Relaxed structures from a DFT study of the aqueous equilibrium [TaCl2(OH)4]⁻ ⇌ [TaOCl2(OH)3]²⁻ + H⁺

They can include metastable forms and fragments. Learned potentials proposed many of the starting structures.

A dissolved species (2 Cl, 3 H, 4 O and 1 Ta atoms, charge -2, singlet), relaxed in B3LYP-D4 in a continuum of water:
10
pbc="F F F"
Ta 0.497 -0.275 0.165
Cl -0.69 -2.481 0.696
Cl -2.01 0.737 -0.55
O 0.422 -0.895 -1.735
O 2.134 -0.81 0.595
O -0.149 0.306 1.967
O 1.033 1.578 -0.353
H -0.435 -0.826 -2.179
H 0.283 2.121 -0.64
H -1.085 0.546 2.034

A dissolved species (2 Cl, 3 H, 4 O and 1 Ta atoms, charge -2, singlet), relaxed in B3LYP-D4 in a continuum of water:
10
pbc="F F F"
Ta 0.56 -0.051 0.122
Cl 1.03 1.974 -1.374
Cl 1.329 -1.453 -1.895
O -0.155 1.182 1.513
O -0.085 -1.712 0.981
O -1.34 0.026 -0.796
O 2.211 -0.055 0.84
H -1.484 0.665 -1.506
H -1.086 1.416 1.38
H -0.98 -1.992 0.734

A dissolved species (2 Cl, 1 H, 3 O and 1 Ta atoms, charge -2, singlet), relaxed in B3LYP-D4 in a continuum of water:
7
pbc="F F F"
Ta 0.015 -0.228 0.41
Cl -0.583 1.61 1.983
Cl 0.551 -1.602 -1.649
O -1.302 -1.344 0.943
O -0.205 1.239 -0.999
O 1.571 -0.646 1.226
H -0.047 0.972 -1.915

A dissolved species (2 Cl, 3 H, 4 O and 1 Ta atoms, charge -2, singlet), relaxed in B3LYP-D4 in a continuum of water:
10
pbc="F F F"
Ta -0.163 -0.096 0.538
Cl 2.371 -0.238 0.584
Cl -2.607 0.121 0.089
O -0.282 -2.038 0.023
O -0.073 1.899 0.787
O -0.253 -0.434 2.301
O 0.176 0.283 -1.519
H -0.248 -2.227 -0.926
H 1.082 0.305 -1.853
H -0.004 2.425 -0.023

A dissolved species with 12 outer waters (2 Cl, 27 H, 16 O and 1 Ta atoms, charge -2, singlet), relaxed in B3LYP-D4 in a continuum of water:
46
pbc="F F F"
Ta -0.703 -0.406 0.706
Cl -1.399 -2.857 0.42
Cl -3.015 0.116 -0.944
O 0.079 -0.599 -1.132
O 0.733 -0.74 1.695
O -2.069 -0.386 2.128
O -0.51 1.567 0.66
H -0.473 -0.836 -1.912
H -0.845 2.07 -0.117
H -3.033 -0.522 2.006
O 2.886 -2.239 0.853
H 2.612 -2.458 -0.067
H 2.127 -1.713 1.201
O -0.472 -3.894 -2.425
H -0.792 -4.786 -2.634
H -0.779 -3.715 -1.51
O -1.281 2.741 -1.758
H -1.915 2.003 -1.84
H -0.444 2.397 -2.142
O 4.84 -0.331 0.505
H 4.156 -1.034 0.638
H 5.686 -0.789 0.615
O 1.198 1.571 -2.339
H 1.553 1.305 -3.2
H 0.868 0.737 -1.915
O 2.134 2.329 0.221
H 2.099 2.2 -0.748
H 1.246 2.004 0.499
O 1.975 -2.469 -1.772
H 1.353 -1.736 -1.54
H 1.368 -3.181 -2.048
O 1.859 4.8 1.353
H 1.517 5.431 0.703
H 2.016 3.965 0.842
O -1.464 -1.428 -3.314
H -2.241 -1.215 -2.765
H -1.253 -2.369 -3.123
O -4.783 -0.709 1.518
H -5.029 -1.647 1.492
H -4.479 -0.506 0.608
O -0.309 3.482 2.674
H 0.415 4.021 2.29
H -0.429 2.763 2.014
O -1.328 -1.159 4.645
H -1.608 -0.872 3.74
H -2.065 -0.904 5.219

A dissolved species with 12 outer waters (2 Cl, 27 H, 16 O and 1 Ta atoms, charge -2, singlet), relaxed in B3LYP-D4 in a continuum of water:
46
pbc="F F F"
Ta 0.603 -0.534 -0.837
Cl -0.125 -2.953 -0.18
Cl -2.19 -0.209 -1.607
O 0.631 -1.307 -2.671
O 2.297 -0.799 -0.334
O -0.182 -0.027 0.896
O 0.803 1.297 -1.476
H -0.074 -1.886 -3.018
H 0.042 1.878 -1.727
H -1.063 0.382 1.048
O -1.25 3.596 0.774
H -0.282 3.403 0.84
H -1.7 2.795 1.111
O 3.321 -3.31 0.202
H 2.503 -3.831 0.194
H 3.005 -2.397 0.008
O 1.07 -0.261 3.259
H 0.42 -0.034 3.941
H 0.571 -0.211 2.4
O -3.58 -0.853 2.832
H -4.524 -0.86 3.048
H -3.483 -1.476 2.068
O 2.842 1.775 2.615
H 2.223 1.074 2.926
H 3.483 1.292 2.042
O 4.438 0.383 0.817
H 3.682 -0.08 0.374
H 4.966 -0.326 1.215
O 1.454 3.086 0.613
H 1.924 2.62 1.347
H 1.351 2.413 -0.095
O -1.384 2.914 -1.91
H -1.967 2.132 -1.916
H -1.408 3.229 -0.972
O -2.642 1.199 1.293
H -3.056 0.549 1.914
H -2.922 0.914 0.404
O -1.675 -3 -3.141
H -2.141 -2.212 -2.8
H -1.382 -3.453 -2.331
O 1.355 0.344 -4.737
H 1.105 -0.256 -3.992
H 1.567 -0.253 -5.47
O -3.197 -2.361 0.574
H -2.291 -2.727 0.566
H -3.137 -1.661 -0.107
